Relaxed crystal structures

Y24UMo3O48 (R-3), relaxed in r2SCAN:
{"group": "R-3", "cell": {"a": 19.601, "c": 9.336}, "sites": [["U", "3a", 0, 0, 0], ["Mo", "9e", 0.5, 0, 0], ["Y", "18f", 0.0202, 0.1283, 0.3583], ["Y", "18f", 0.5195, 0.1242, 0.356], ["Y", "18f", 0.0211, 0.6275, 0.3556], ["Y", "18f", 0.5214, 0.628, 0.3565], ["O", "18f", 0.0149, 0.1109, 0.6015], ["O", "18f", 0.5161, 0.1104, 0.6015], ["O", "18f", 0.0152, 0.612, 0.5992], ["O", "18f", 0.5169, 0.6122, 0.5991], ["O", "18f", 0.0214, 0.1005, 0.1126], ["O", "18f", 0.5169, 0.0893, 0.1125], ["O", "18f", 0.0183, 0.5908, 0.1122], ["O", "18f", 0.5182, 0.5916, 0.1116]]}

Y23HfTaMo3O48 (P1), relaxed in r2SCAN:
{"group": "P1", "cell": {"a": 9.283, "b": 11.681, "c": 11.676, "alpha": 66.66, "beta": 74.57, "gamma": 105.42}, "sites": [["Hf", "1a", 0.0017, -0.001, 0.0016], ["Mo", "1a", 0.4953, 0.0002, 0.5004], ["Mo", "1a", -0.0007, 0.4988, 0.5014], ["Mo", "1a", 0.4978, 0.5004, -0.0007], ["Y", "1a", 0.6281, 0.088, 0.1468], ["Y", "1a", 0.3724, 0.912, 0.8557], ["Y", "1a", 0.7728, 0.1497, 0.7668], ["Y", "1a", 0.2302, 0.8551, 0.2317], ["Y", "1a", 0.5417, 0.7668, 0.087], ["Y", "1a", 0.4587, 0.2347, 0.9125], ["Ta", "1a", 0.1147, 0.0824, 0.6576], ["Y", "1a", 0.8807, 0.9187, 0.3456], ["Y", "1a", 0.7726, 0.6511, 0.2651], ["Y", "1a", 0.2269, 0.3496, 0.7354], ["Y", "1a", 0.0378, 0.2647, 0.0837], ["Y", "1a", 0.9612, 0.7378, 0.9172], ["Y", "1a", 0.6221, 0.5861, 0.6469], ["Y", "1a", 0.3764, 0.4121, 0.353], ["Y", "1a", 0.2678, 0.6487, 0.7673], ["Y", "1a", 0.7278, 0.3517, 0.2348], ["Y", "1a", 0.0398, 0.7671, 0.5819], ["Y", "1a", 0.959, 0.2326, 0.4181], ["Y", "1a", 0.1225, 0.5831, 0.1502], ["Y", "1a", 0.8754, 0.4177, 0.8516], ["Y", "1a", 0.2746, 0.1486, 0.2693], ["Y", "1a", 0.7236, 0.8486, 0.7358], ["Y", "1a", 0.5379, 0.2608, 0.586], ["Y", "1a", 0.4613, 0.7346, 0.4158], ["O", "1a", 0.3847, 0.0839, 0.1271], ["O", "1a", 0.6183, 0.921, 0.8713], ["O", "1a", 0.509, 0.1254, 0.7945], ["O", "1a", 0.4911, 0.874, 0.2067], ["O", "1a", 0.3036, 0.7923, 0.0806], ["O", "1a", 0.6993, 0.2079, 0.9188], ["O", "1a", 0.9028, 0.079, 0.632], ["O", "1a", 0.1193, 0.923, 0.3719], ["O", "1a", 0.5041, 0.6226, 0.2993], ["O", "1a", 0.4925, 0.3747, 0.6988], ["O", "1a", 0.8044, 0.298, 0.0779], ["O", "1a", 0.1927, 0.7048, 0.9236], ["O", "1a", 0.3834, 0.5803, 0.6288], ["O", "1a", 0.6096, 0.4175, 0.3761], ["O", "1a", 0.0086, 0.633, 0.7907], ["O", "1a", 0.9853, 0.3694, 0.2129], ["O", "1a", 0.807, 0.7931, 0.582], ["O", "1a", 0.1901, 0.1857, 0.4469], ["O", "1a", 0.8838, 0.578, 0.129], ["O", "1a", 0.1136, 0.4231, 0.871], ["O", "1a", 0.0169, 0.1306, 0.2964], ["O", "1a", 1.0083, 0.8933, 0.6958], ["O", "1a", 0.2902, 0.2682, 0.5925], ["O", "1a", 0.695, 0.7101, 0.4205], ["O", "1a", 0.8659, 0.057, 0.1209], ["O", "1a", 0.1407, 0.9589, 0.8527], ["O", "1a", 0.9983, 0.1188, 0.8029], ["O", "1a", 0.0177, 0.8772, 0.1749], ["O", "1a", 0.8106, 0.8195, 0.0543], ["O", "1a", 0.1916, 0.1832, 0.9402], ["O", "1a", 0.3516, 0.0556, 0.5978], ["O", "1a", 0.6283, 0.9465, 0.3955], ["O", "1a", 0.9738, 0.5997, 0.3406], ["O", "1a", 0.0218, 0.3918, 0.6642], ["O", "1a", 0.3136, 0.3401, 0.0563], ["O", "1a", 0.69, 0.6643, 0.9369], ["O", "1a", 0.8674, 0.5518, 0.6102], ["O", "1a", 0.1312, 0.4397, 0.3938], ["O", "1a", 0.4772, 0.6126, 0.8364], ["O", "1a", 0.5151, 0.3882, 0.1684], ["O", "1a", 0.3148, 0.8345, 0.5534], ["O", "1a", 0.6801, 0.1623, 0.4559], ["O", "1a", 0.373, 0.5566, 0.1106], ["O", "1a", 0.6263, 0.4444, 0.8901], ["O", "1a", 0.487, 0.1145, 0.3318], ["O", "1a", 0.5163, 0.8934, 0.6676], ["O", "1a", 0.8154, 0.3292, 0.5573], ["O", "1a", 0.183, 0.6645, 0.4452]]}

LaY23UMo3O48 (P1), relaxed in r2SCAN:
{"group": "P1", "cell": {"a": 9.296, "b": 11.795, "c": 11.837, "alpha": 66.36, "beta": 74.93, "gamma": 105.33}, "sites": [["La", "1a", -0.0034, -0.0015, 0.0078], ["Mo", "1a", 0.5056, -0.0035, 0.495], ["Mo", "1a", 0.001, 0.4971, 0.5006], ["Mo", "1a", 0.4998, 0.5004, -0.003], ["Y", "1a", 0.631, 0.0948, 0.1393], ["Y", "1a", 0.3731, 0.9089, 0.8566], ["Y", "1a", 0.7726, 0.1463, 0.7627], ["Y", "1a", 0.2318, 0.858, 0.2337], ["Y", "1a", 0.5393, 0.7667, 0.0909], ["Y", "1a", 0.4622, 0.2358, 0.9045], ["U", "1a", 0.1328, 0.0813, 0.6491], ["Y", "1a", 0.8833, 0.9168, 0.3513], ["Y", "1a", 0.7718, 0.6475, 0.2703], ["Y", "1a", 0.2294, 0.3565, 0.7334], ["Y", "1a", 0.0378, 0.2696, 0.0844], ["Y", "1a", 0.954, 0.7276, 0.9229], ["Y", "1a", 0.622, 0.5858, 0.6456], ["Y", "1a", 0.382, 0.4202, 0.3397], ["Y", "1a", 0.2653, 0.6481, 0.7695], ["Y", "1a", 0.7305, 0.3538, 0.2322], ["Y", "1a", 0.0391, 0.7609, 0.5796], ["Y", "1a", 0.9602, 0.2321, 0.4152], ["Y", "1a", 0.1253, 0.5833, 0.1503], ["Y", "1a", 0.8748, 0.4185, 0.8487], ["Y", "1a", 0.2775, 0.1515, 0.2633], ["Y", "1a", 0.7181, 0.8449, 0.7358], ["Y", "1a", 0.5478, 0.2658, 0.58], ["Y", "1a", 0.4601, 0.7299, 0.4161], ["O", "1a", 0.3839, 0.0877, 0.1208], ["O", "1a", 0.6184, 0.9171, 0.8737], ["O", "1a", 0.5066, 0.1237, 0.792], ["O", "1a", 0.4961, 0.8775, 0.208], ["O", "1a", 0.2995, 0.7951, 0.0824], ["O", "1a", 0.7054, 0.2057, 0.9145], ["O", "1a", 0.8912, 0.0735, 0.6262], ["O", "1a", 0.1278, 0.9269, 0.3747], ["O", "1a", 0.4989, 0.6222, 0.304], ["O", "1a", 0.497, 0.3769, 0.6917], ["O", "1a", 0.8018, 0.3048, 0.073], ["O", "1a", 0.1933, 0.7009, 0.9264], ["O", "1a", 0.3824, 0.5837, 0.6304], ["O", "1a", 0.6086, 0.4161, 0.3723], ["O", "1a", 0.0082, 0.6333, 0.7885], ["O", "1a", 0.9864, 0.3703, 0.213], ["O", "1a", 0.8069, 0.789, 0.5844], ["O", "1a", 0.1979, 0.1994, 0.4304], ["O", "1a", 0.8872, 0.5756, 0.1319], ["O", "1a", 0.1103, 0.4258, 0.8691], ["O", "1a", 0.0217, 0.1317, 0.2963], ["O", "1a", 1.0013, 0.8871, 0.695], ["O", "1a", 0.2959, 0.2774, 0.5845], ["O", "1a", 0.6893, 0.7069, 0.4247], ["O", "1a", 0.8563, 0.0626, 0.148], ["O", "1a", 0.1395, 0.9474, 0.8442], ["O", "1a", 1.0082, 0.1329, 0.7855], ["O", "1a", 0.0008, 0.8547, 0.208], ["O", "1a", 0.7954, 0.7924, 0.0639], ["O", "1a", 0.2052, 0.2093, 0.9349], ["O", "1a", 0.3666, 0.0687, 0.5932], ["O", "1a", 0.6287, 0.934, 0.4125], ["O", "1a", 0.9662, 0.5865, 0.3465], ["O", "1a", 0.0257, 0.397, 0.6612], ["O", "1a", 0.3087, 0.3484, 0.0626], ["O", "1a", 0.6935, 0.6599, 0.9293], ["O", "1a", 0.8668, 0.5502, 0.6087], ["O", "1a", 0.1328, 0.4397, 0.3964], ["O", "1a", 0.4752, 0.6125, 0.8376], ["O", "1a", 0.5218, 0.3898, 0.1626], ["O", "1a", 0.3129, 0.8409, 0.5558], ["O", "1a", 0.6825, 0.1611, 0.4504], ["O", "1a", 0.3816, 0.5612, 0.1124], ["O", "1a", 0.6186, 0.4387, 0.8907], ["O", "1a", 0.4876, 0.1067, 0.3329], ["O", "1a", 0.5126, 0.8946, 0.6702], ["O", "1a", 0.816, 0.3249, 0.56], ["O", "1a", 0.1812, 0.6672, 0.4432]]}

LaY35UMo5O72 (P1), relaxed in r2SCAN:
{"group": "P1", "cell": {"a": 9.307, "b": 17.009, "c": 11.787, "alpha": 60.98, "beta": 74.83, "gamma": 90.09}, "sites": [["La", "1a", 0.9971, 0.9992, 0.0071], ["U", "1a", 0.106, 0.0547, 0.6477], ["Mo", "1a", 0.5065, 0.9973, 0.4946], ["Mo", "1a", 0.1634, 0.6632, 0.5018], ["Mo", "1a", 0.6681, 0.6656, -0.0013], ["Mo", "1a", 0.8383, 0.3348, 0.4983], ["Mo", "1a", 0.3308, 0.3345, -0.0015], ["Y", "1a", 0.5994, 0.0622, 0.1393], ["Y", "1a", 0.7242, 0.0988, 0.7601], ["Y", "1a", 0.3848, 0.1577, 0.9051], ["Y", "1a", 0.1136, 0.2377, 0.7327], ["Y", "1a", 0.9478, 0.1798, 0.0842], ["Y", "1a", 0.2408, 0.2811, 0.3392], ["Y", "1a", 0.6099, 0.236, 0.2309], ["Y", "1a", 0.8814, 0.1563, 0.4134], ["Y", "1a", 0.7377, 0.279, 0.8481], ["Y", "1a", 0.2268, 0.1008, 0.2635], ["Y", "1a", 0.4602, 0.178, 0.5786], ["Y", "1a", 0.4041, 0.94, 0.8557], ["Y", "1a", 0.2784, 0.9036, 0.2356], ["Y", "1a", 0.6175, 0.8432, 0.0899], ["Y", "1a", 0.9106, 0.9437, 0.3522], ["Y", "1a", 0.8891, 0.765, 0.2691], ["Y", "1a", 0.0458, 0.8187, 0.9212], ["Y", "1a", 0.7569, 0.7228, 0.6496], ["Y", "1a", 0.3844, 0.7637, 0.7704], ["Y", "1a", 0.1189, 0.8388, 0.5807], ["Y", "1a", 0.2639, 0.7226, 0.1489], ["Y", "1a", 0.77, 0.8969, 0.7345], ["Y", "1a", 0.5491, 0.818, 0.4162], ["Y", "1a", 0.4303, 0.3908, 0.6457], ["Y", "1a", 0.9282, 0.3903, 0.1491], ["Y", "1a", 0.0528, 0.433, 0.7668], ["Y", "1a", 0.5558, 0.4321, 0.2663], ["Y", "1a", 0.7787, 0.5129, 0.5868], ["Y", "1a", 0.2817, 0.5118, 0.0858], ["Y", "1a", 0.5734, 0.6089, 0.3521], ["Y", "1a", 0.0688, 0.6089, 0.8526], ["Y", "1a", 0.9476, 0.5683, 0.2332], ["Y", "1a", 0.4403, 0.5673, 0.7351], ["Y", "1a", 0.2205, 0.4892, 0.4157], ["Y", "1a", 0.7155, 0.4881, 0.9153], ["O", "1a", 0.355, 0.0576, 0.1211], ["O", "1a", 0.4668, 0.0834, 0.7906], ["O", "1a", 0.6369, 0.1376, 0.9134], ["O", "1a", 0.867, 0.0496, 0.6246], ["O", "1a", 0.3737, 0.2514, 0.6923], ["O", "1a", 0.7006, 0.2028, 0.0723], ["O", "1a", 0.472, 0.2803, 0.3709], ["O", "1a", 0.8594, 0.2483, 0.2108], ["O", "1a", 0.1305, 0.1335, 0.4302], ["O", "1a", 0.9707, 0.2835, 0.8678], ["O", "1a", 0.9771, 0.088, 0.2959], ["O", "1a", 0.205, 0.1868, 0.5818], ["O", "1a", 0.8353, 0.0416, 0.1476], ["O", "1a", 0.9647, 0.0902, 0.7836], ["O", "1a", 0.1372, 0.1393, 0.935], ["O", "1a", 0.3433, 0.0465, 0.5922], ["O", "1a", 0.8947, 0.266, 0.6578], ["O", "1a", 0.1937, 0.2317, 0.0639], ["O", "1a", 0.9832, 0.2951, 0.3901], ["O", "1a", 0.3891, 0.2583, 0.1668], ["O", "1a", 0.6276, 0.1083, 0.4495], ["O", "1a", 0.4757, 0.2957, 0.891], ["O", "1a", 0.4524, 0.0711, 0.3319], ["O", "1a", 0.7085, 0.2204, 0.5544], ["O", "1a", 0.6467, 0.9456, 0.8728], ["O", "1a", 0.5367, 0.9173, 0.2075], ["O", "1a", 0.3693, 0.863, 0.0818], ["O", "1a", 0.1514, 0.9508, 0.3757], ["O", "1a", 0.627, 0.7485, 0.3008], ["O", "1a", 0.2929, 0.8016, 0.9247], ["O", "1a", 0.5171, 0.7194, 0.6306], ["O", "1a", 0.1321, 0.7527, 0.7906], ["O", "1a", 0.8774, 0.8588, 0.5843], ["O", "1a", 0.0294, 0.7164, 0.1306], ["O", "1a", 0.0385, 0.9242, 0.695], ["O", "1a", 0.7859, 0.8029, 0.4262], ["O", "1a", 0.1574, 0.9659, 0.8426], ["O", "1a", 0.0491, 0.9029, 0.2076], ["O", "1a", 0.8656, 0.8617, 0.0613], ["O", "1a", 0.6499, 0.9553, 0.4117], ["O", "1a", 0.1055, 0.7264, 0.3446], ["O", "1a", 0.8055, 0.7728, 0.9287], ["O", "1a", 0.0152, 0.6991, 0.611], ["O", "1a", 0.6054, 0.7405, 0.8347], ["O", "1a", 0.3653, 0.8939, 0.5574], ["O", "1a", 0.5244, 0.705, 0.107], ["O", "1a", 0.549, 0.9305, 0.6694], ["O", "1a", 0.2895, 0.7773, 0.4476], ["O", "1a", 0.1944, 0.3888, 0.6287], ["O", "1a", 0.6898, 0.3876, 0.1283], ["O", "1a", 0.7989, 0.42, 0.7917], ["O", "1a", 0.3024, 0.4178, 0.2944], ["O", "1a", 0.5378, 0.5281, 0.5815], ["O", "1a", 0.0383, 0.529, 0.0804], ["O", "1a", 0.8078, 0.6104, 0.3729], ["O", "1a", 0.3055, 0.6128, 0.8737], ["O", "1a", 0.2012, 0.5807, 0.2093], ["O", "1a", 0.6935, 0.5816, 0.7081], ["O", "1a", 0.4623, 0.4713, 0.4192], ["O", "1a", 0.9591, 0.4701, 0.9221], ["O", "1a", 0.6868, 0.3702, 0.606], ["O", "1a", 0.1873, 0.3717, 0.1151], ["O", "1a", 0.274, 0.4073, 0.8394], ["O", "1a", 0.7752, 0.4049, 0.3371], ["O", "1a", 0.0351, 0.5532, 0.5575], ["O", "1a", 0.5345, 0.5581, 0.054], ["O", "1a", 0.3183, 0.6281, 0.3971], ["O", "1a", 0.8112, 0.6271, 0.8898], ["O", "1a", 0.7268, 0.5947, 0.1596], ["O", "1a", 0.2203, 0.5907, 0.6678], ["O", "1a", 0.9699, 0.4411, 0.4406], ["O", "1a", 0.4625, 0.4424, 0.9478]]}

LaY35UMo5O72 (P1), relaxed in PBEsol:
{"group": "P1", "cell": {"a": 9.254, "b": 16.899, "c": 11.712, "alpha": 60.98, "beta": 74.82, "gamma": 90.08}, "sites": [["La", "1a", 0.9973, 0.9993, 0.007], ["U", "1a", 0.1052, 0.0547, 0.6478], ["Mo", "1a", 0.506, 0.9975, 0.4948], ["Mo", "1a", 0.1636, 0.6632, 0.5019], ["Mo", "1a", 0.6678, 0.6656, 0.9989], ["Mo", "1a", 0.8378, 0.3348, 0.4985], ["Mo", "1a", 0.331, 0.3346, 0.9987], ["Y", "1a", 0.599, 0.0622, 0.1397], ["Y", "1a", 0.7239, 0.0992, 0.7601], ["Y", "1a", 0.385, 0.1582, 0.9052], ["Y", "1a", 0.1137, 0.2375, 0.7329], ["Y", "1a", 0.9475, 0.1795, 0.0842], ["Y", "1a", 0.2412, 0.2809, 0.3391], ["Y", "1a", 0.6103, 0.2355, 0.2317], ["Y", "1a", 0.8819, 0.1567, 0.4132], ["Y", "1a", 0.7382, 0.279, 0.8476], ["Y", "1a", 0.2266, 0.1012, 0.2625], ["Y", "1a", 0.4594, 0.1778, 0.5788], ["Y", "1a", 0.4048, 0.9401, 0.8558], ["Y", "1a", 0.2785, 0.9035, 0.236], ["Y", "1a", 0.6172, 0.8431, 0.0902], ["Y", "1a", 0.9108, 0.9437, 0.352], ["Y", "1a", 0.8887, 0.7651, 0.269], ["Y", "1a", 0.0462, 0.819, 0.921], ["Y", "1a", 0.7561, 0.7229, 0.6502], ["Y", "1a", 0.384, 0.7644, 0.7695], ["Y", "1a", 0.1183, 0.8382, 0.5807], ["Y", "1a", 0.263, 0.7228, 0.1496], ["Y", "1a", 0.7705, 0.8966, 0.7353], ["Y", "1a", 0.5497, 0.8187, 0.4162], ["Y", "1a", 0.4293, 0.3909, 0.6469], ["Y", "1a", 0.9273, 0.3904, 0.1498], ["Y", "1a", 0.0524, 0.4332, 0.7665], ["Y", "1a", 0.5552, 0.4325, 0.2657], ["Y", "1a", 0.7781, 0.5124, 0.5871], ["Y", "1a", 0.2812, 0.5116, 0.0861], ["Y", "1a", 0.5742, 0.6088, 0.3516], ["Y", "1a", 0.0695, 0.6088, 0.8524], ["Y", "1a", 0.9479, 0.5679, 0.234], ["Y", "1a", 0.4407, 0.567, 0.7358], ["Y", "1a", 0.221, 0.4897, 0.4158], ["Y", "1a", 0.7161, 0.4885, 0.9154], ["O", "1a", 0.3551, 0.057, 0.1213], ["O", "1a", 0.467, 0.0837, 0.7908], ["O", "1a", 0.6358, 0.1375, 0.9141], ["O", "1a", 0.8675, 0.0496, 0.6253], ["O", "1a", 0.3732, 0.2512, 0.6924], ["O", "1a", 0.7012, 0.2028, 0.072], ["O", "1a", 0.4719, 0.2806, 0.3706], ["O", "1a", 0.8596, 0.2483, 0.2105], ["O", "1a", 0.13, 0.1335, 0.4301], ["O", "1a", 0.9708, 0.2838, 0.8675], ["O", "1a", 0.9769, 0.0882, 0.2961], ["O", "1a", 0.2052, 0.1874, 0.5809], ["O", "1a", 0.8356, 0.0414, 0.1478], ["O", "1a", 0.9646, 0.0904, 0.7844], ["O", "1a", 0.1366, 0.1393, 0.9354], ["O", "1a", 0.344, 0.0464, 0.5922], ["O", "1a", 0.8942, 0.2651, 0.6594], ["O", "1a", 0.1937, 0.2308, 0.0638], ["O", "1a", 0.9834, 0.2949, 0.3895], ["O", "1a", 0.3895, 0.2581, 0.1672], ["O", "1a", 0.6284, 0.1091, 0.4489], ["O", "1a", 0.4766, 0.2959, 0.8899], ["O", "1a", 0.4521, 0.0717, 0.3308], ["O", "1a", 0.7077, 0.2201, 0.5546], ["O", "1a", 0.6465, 0.9462, 0.8725], ["O", "1a", 0.5364, 0.9171, 0.2072], ["O", "1a", 0.37, 0.8632, 0.0813], ["O", "1a", 0.151, 0.9511, 0.3754], ["O", "1a", 0.6274, 0.7488, 0.3009], ["O", "1a", 0.2923, 0.8019, 0.9251], ["O", "1a", 0.5173, 0.7191, 0.631], ["O", "1a", 0.132, 0.7528, 0.7908], ["O", "1a", 0.8775, 0.8589, 0.584], ["O", "1a", 0.0291, 0.7162, 0.1309], ["O", "1a", 0.0378, 0.9233, 0.6953], ["O", "1a", 0.7858, 0.8029, 0.4268], ["O", "1a", 0.1571, 0.9662, 0.8422], ["O", "1a", 0.0487, 0.9028, 0.2076], ["O", "1a", 0.8661, 0.8618, 0.0611], ["O", "1a", 0.6507, 0.9553, 0.4105], ["O", "1a", 0.1055, 0.7271, 0.3434], ["O", "1a", 0.8057, 0.7734, 0.929], ["O", "1a", 0.0143, 0.6992, 0.6116], ["O", "1a", 0.6052, 0.7409, 0.8342], ["O", "1a", 0.3647, 0.8931, 0.5574], ["O", "1a", 0.5235, 0.705, 0.108], ["O", "1a", 0.5493, 0.9299, 0.6701], ["O", "1a", 0.2897, 0.7779, 0.4476], ["O", "1a", 0.1943, 0.3886, 0.629], ["O", "1a", 0.6899, 0.3871, 0.1288], ["O", "1a", 0.7991, 0.4202, 0.7923], ["O", "1a", 0.3021, 0.418, 0.2948], ["O", "1a", 0.538, 0.5285, 0.5809], ["O", "1a", 0.0387, 0.5292, 0.08], ["O", "1a", 0.8079, 0.6106, 0.3729], ["O", "1a", 0.3055, 0.6133, 0.8736], ["O", "1a", 0.2011, 0.5807, 0.209], ["O", "1a", 0.6934, 0.5814, 0.708], ["O", "1a", 0.4619, 0.471, 0.4201], ["O", "1a", 0.9587, 0.4699, 0.9229], ["O", "1a", 0.6861, 0.3705, 0.6068], ["O", "1a", 0.1867, 0.3717, 0.1157], ["O", "1a", 0.2739, 0.4079, 0.8383], ["O", "1a", 0.775, 0.4055, 0.3363], ["O", "1a", 0.0348, 0.5527, 0.5574], ["O", "1a", 0.534, 0.5573, 0.0545], ["O", "1a", 0.3191, 0.628, 0.3965], ["O", "1a", 0.8119, 0.6271, 0.8894], ["O", "1a", 0.7267, 0.5942, 0.1609], ["O", "1a", 0.2204, 0.5905, 0.6687], ["O", "1a", 0.9705, 0.4415, 0.4407], ["O", "1a", 0.463, 0.4431, 0.9475]]}

Sr3Y68U2Mo11O144 (P-1), relaxed in r2SCAN:
{"group": "P-1", "cell": {"a": 12.946, "b": 12.886, "c": 19.397, "alpha": 98.78, "beta": 98.62, "gamma": 98.85}, "sites": [["Sr", "1a", 0, 0, 0], ["Sr", "2i", 0.3049, 0.1526, 0.3811], ["U", "2i", 0.1563, 0.0672, 0.2024], ["Mo", "1d", 0.5, 0, 0], ["Mo", "1c", 0, 0.5, 0], ["Mo", "1e", 0.5, 0.5, 0], ["Mo", "2i", -0.0101, -0.0044, 0.3335], ["Mo", "2i", 0.5005, 0.0002, 0.3346], ["Mo", "2i", -0.003, 0.5001, 0.3328], ["Mo", "2i", 0.4982, 0.4988, 0.3328], ["Y", "2i", 0.6544, 0.0707, 0.2053], ["Y", "2i", 0.1557, 0.5705, 0.2026], ["Y", "2i", 0.6573, 0.5694, 0.2029], ["Y", "2i", 0.1652, 0.075, 0.5357], ["Y", "2i", 0.655, 0.072, 0.5368], ["Y", "2i", 0.1564, 0.5707, 0.5358], ["Y", "2i", 0.6588, 0.5733, 0.5371], ["Y", "2i", 0.1629, 0.073, 0.8684], ["Y", "2i", 0.6472, 0.0707, 0.8715], ["Y", "2i", 0.1587, 0.5751, 0.8706], ["Y", "2i", 0.6611, 0.5753, 0.8704], ["Y", "2i", 0.3023, 0.1542, 0.0407], ["Y", "2i", 0.8041, 0.1511, 0.0474], ["Y", "2i", 0.3058, 0.6581, 0.0489], ["Y", "2i", 0.8021, 0.6551, 0.0483], ["Y", "2i", 0.8015, 0.1603, 0.383], ["Y", "2i", 0.302, 0.6553, 0.3803], ["Y", "2i", 0.8047, 0.6566, 0.3802], ["Y", "2i", 0.311, 0.1602, 0.7149], ["Y", "2i", 0.8063, 0.1583, 0.7131], ["Y", "2i", 0.3092, 0.6564, 0.7139], ["Y", "2i", 0.8112, 0.649, 0.7131], ["Y", "2i", 0.0631, 0.3061, 0.0962], ["Y", "2i", 0.5711, 0.3045, 0.1033], ["Y", "2i", 0.0707, 0.7995, 0.0989], ["Y", "2i", 0.5703, 0.8026, 0.106], ["Y", "2i", 0.0716, 0.305, 0.4386], ["Y", "2i", 0.5712, 0.3068, 0.4402], ["Y", "2i", 0.0718, 0.8069, 0.4387], ["Y", "2i", 0.5685, 0.8025, 0.4355], ["Y", "2i", 0.0728, 0.3048, 0.7741], ["Y", "2i", 0.5726, 0.3081, 0.7701], ["Y", "2i", 0.0784, 0.8045, 0.7698], ["Y", "2i", 0.57, 0.8024, 0.7734], ["O", "2i", 0.213, 0.2927, 0.0574], ["O", "2i", 0.7153, 0.2965, 0.0582], ["O", "2i", 0.2251, 0.7999, 0.0641], ["O", "2i", 0.711, 0.7866, 0.061], ["O", "2i", 0.2129, 0.3052, 0.3906], ["O", "2i", 0.7158, 0.2988, 0.3937], ["O", "2i", 0.2146, 0.7959, 0.3919], ["O", "2i", 0.7139, 0.7907, 0.3909], ["O", "2i", 0.2154, 0.2977, 0.7265], ["O", "2i", 0.7175, 0.2976, 0.7256], ["O", "2i", 0.219, 0.7945, 0.7228], ["O", "2i", 0.7292, 0.8063, 0.7363], ["O", "2i", 0.0861, 0.199, 0.1937], ["O", "2i", 0.5866, 0.2157, 0.197], ["O", "2i", 0.0904, 0.7183, 0.1976], ["O", "2i", 0.5867, 0.7121, 0.198], ["O", "2i", 0.0885, 0.2147, 0.5317], ["O", "2i", 0.5908, 0.2175, 0.532], ["O", "2i", 0.0885, 0.7155, 0.53], ["O", "2i", 0.5828, 0.7078, 0.5231], ["O", "2i", 0.0894, 0.218, 0.8649], ["O", "2i", 0.5869, 0.2161, 0.8609], ["O", "2i", 0.0858, 0.7141, 0.8579], ["O", "2i", 0.5895, 0.7181, 0.8643], ["O", "2i", 0.2849, 0.0863, 0.1407], ["O", "2i", 0.7924, 0.0919, 0.1492], ["O", "2i", 0.295, 0.5862, 0.1444], ["O", "2i", 0.796, 0.5852, 0.1437], ["O", "2i", 0.3035, 0.0868, 0.485], ["O", "2i", 0.7964, 0.089, 0.4775], ["O", "2i", 0.2948, 0.5871, 0.4765], ["O", "2i", 0.797, 0.5887, 0.4761], ["O", "2i", 0.3008, 0.0904, 0.8099], ["O", "2i", 0.787, 0.0764, 0.8059], ["O", "2i", 0.2966, 0.5907, 0.8104], ["O", "2i", 0.8012, 0.5928, 0.8123], ["O", "2i", 0.0454, 0.9769, 0.1229], ["O", "2i", 0.5371, 0.9833, 0.099], ["O", "2i", 0.0353, 0.4819, 0.098], ["O", "2i", 0.5401, 0.483, 0.0971], ["O", "2i", 0.0475, 0.9896, 0.4293], ["O", "2i", 0.5339, 0.984, 0.4314], ["O", "2i", 0.0371, 0.4819, 0.4306], ["O", "2i", 0.5374, 0.4829, 0.4293], ["O", "2i", 0.0454, 0.9813, 0.761], ["O", "2i", 0.5379, 0.9794, 0.7648], ["O", "2i", 0.0376, 0.4818, 0.7639], ["O", "2i", 0.5386, 0.488, 0.7657], ["O", "2i", 0.1749, 0.0312, 0.9742], ["O", "2i", 0.6418, 0.042, 0.9877], ["O", "2i", 0.1464, 0.5448, 0.9916], ["O", "2i", 0.6462, 0.5381, 0.9874], ["O", "2i", 0.1438, 0.0271, 0.3071], ["O", "2i", 0.6493, 0.0306, 0.3219], ["O", "2i", 0.1474, 0.5324, 0.3201], ["O", "2i", 0.6456, 0.5334, 0.3209], ["O", "2i", 0.1485, 0.044, 0.6541], ["O", "2i", 0.6449, 0.0436, 0.6575], ["O", "2i", 0.1472, 0.5386, 0.6568], ["O", "2i", 0.6485, 0.5407, 0.6576], ["O", "2i", 0.9636, 0.1756, 0.0167], ["O", "2i", 0.4806, 0.1468, 0.0243], ["O", "2i", 0.9768, 0.6417, 0.0275], ["O", "2i", 0.4827, 0.6468, 0.0257], ["O", "2i", 0.9836, 0.1446, 0.3609], ["O", "2i", 0.4955, 0.1455, 0.3598], ["O", "2i", 0.9866, 0.6457, 0.3604], ["O", "2i", 0.4796, 0.644, 0.3556], ["O", "2i", 0.9859, 0.1487, 0.6897], ["O", "2i", 0.4823, 0.1501, 0.6911], ["O", "2i", 0.985, 0.6488, 0.6931], ["O", "2i", 0.4878, 0.6521, 0.6924]]}
